Relaxed crystal structures

Li2PoS3 (C2/c), relaxed in r2SCANh:
{"group": "C2/c", "cell": {"a": 6.654, "b": 11.525, "c": 12.668, "beta": 100.06}, "sites": [["Po", "4e", 0, 0.4161, 0.25], ["Po", "4e", 0, 0.7509, 0.25], ["Li", "8f", 0.2703, 0.09, 0], ["Li", "4d", 0.25, 0.25, 0.5], ["Li", "4e", 0, 0.0829, 0.25], ["S", "8f", 0.1274, 0.2508, 0.1237], ["S", "8f", 0.1226, 0.5816, 0.1246], ["S", "8f", 0.1276, 0.9118, 0.1219]]}

Li4GeS4 (Pnma), relaxed in r2SCANh:
{"group": "Pnma", "cell": {"a": 14.044, "b": 7.728, "c": 6.165}, "sites": [["Ge", "4c", 0.0885, 0.25, 0.1487], ["S", "8d", 0.1561, 0.0146, 0.2809], ["S", "4c", 0.9379, 0.25, 0.2682], ["S", "4c", 0.086, 0.25, 0.7912], ["Li", "8d", 0.3221, -0.0014, 0.1858], ["Li", "4b", 0, 0, 0.5], ["Li", "4c", 0.9126, 0.25, 0.872]]}

Li2HgS2 (I4/mmm), relaxed in r2SCANh:
{"group": "I4/mmm", "cell": {"a": 4.423, "c": 13.521}, "sites": [["Hg", "2a", 0, 0, 0], ["Li", "4d", 0, 0.5, 0.25], ["S", "4e", 0, 0, 0.1702]]}

Li2GeO3 (Cmc21), relaxed in r2SCANh:
{"group": "Cmc2_1", "cell": {"a": 9.562, "b": 5.436, "c": 4.836}, "sites": [["Li", "8b", 0.1759, 0.3423, 0.005], ["Ge", "4a", 0, 0.1791, 0.4963], ["O", "8b", 0.153, 0.3186, 0.4024], ["O", "4a", 0, 0.1336, 0.8665]]}

Li5GaS4 (P21/m), relaxed in r2SCANh:
{"group": "P2_1/m", "cell": {"a": 6.868, "b": 7.812, "c": 6.244, "beta": 89.35}, "sites": [["Ga", "2e", 0.8285, 0.25, 0.6287], ["Li", "2a", 0, 0, 0], ["Li", "2e", 0.5398, 0.25, 0.0085], ["Li", "4f", 0.3339, 0.0136, 0.6454], ["Li", "2e", 0.1667, 0.25, 0.3445], ["S", "4f", 0.3307, 0.9858, 0.2436], ["S", "2e", 0.8265, 0.25, 0.2621], ["S", "2e", 0.1366, 0.25, 0.7525]]}

Li4GeS4 (Pnma), relaxed in r2SCAN:
{"group": "Pnma", "cell": {"a": 14.057, "b": 7.746, "c": 6.173}, "sites": [["Ge", "4c", 0.0888, 0.25, 0.1491], ["S", "8d", 0.1563, 0.0142, 0.2816], ["S", "4c", 0.9379, 0.25, 0.2685], ["S", "4c", 0.0861, 0.25, 0.7911], ["Li", "8d", 0.3223, -0.0012, 0.1866], ["Li", "4b", 0, 0, 0.5], ["Li", "4c", 0.9125, 0.25, 0.8722]]}
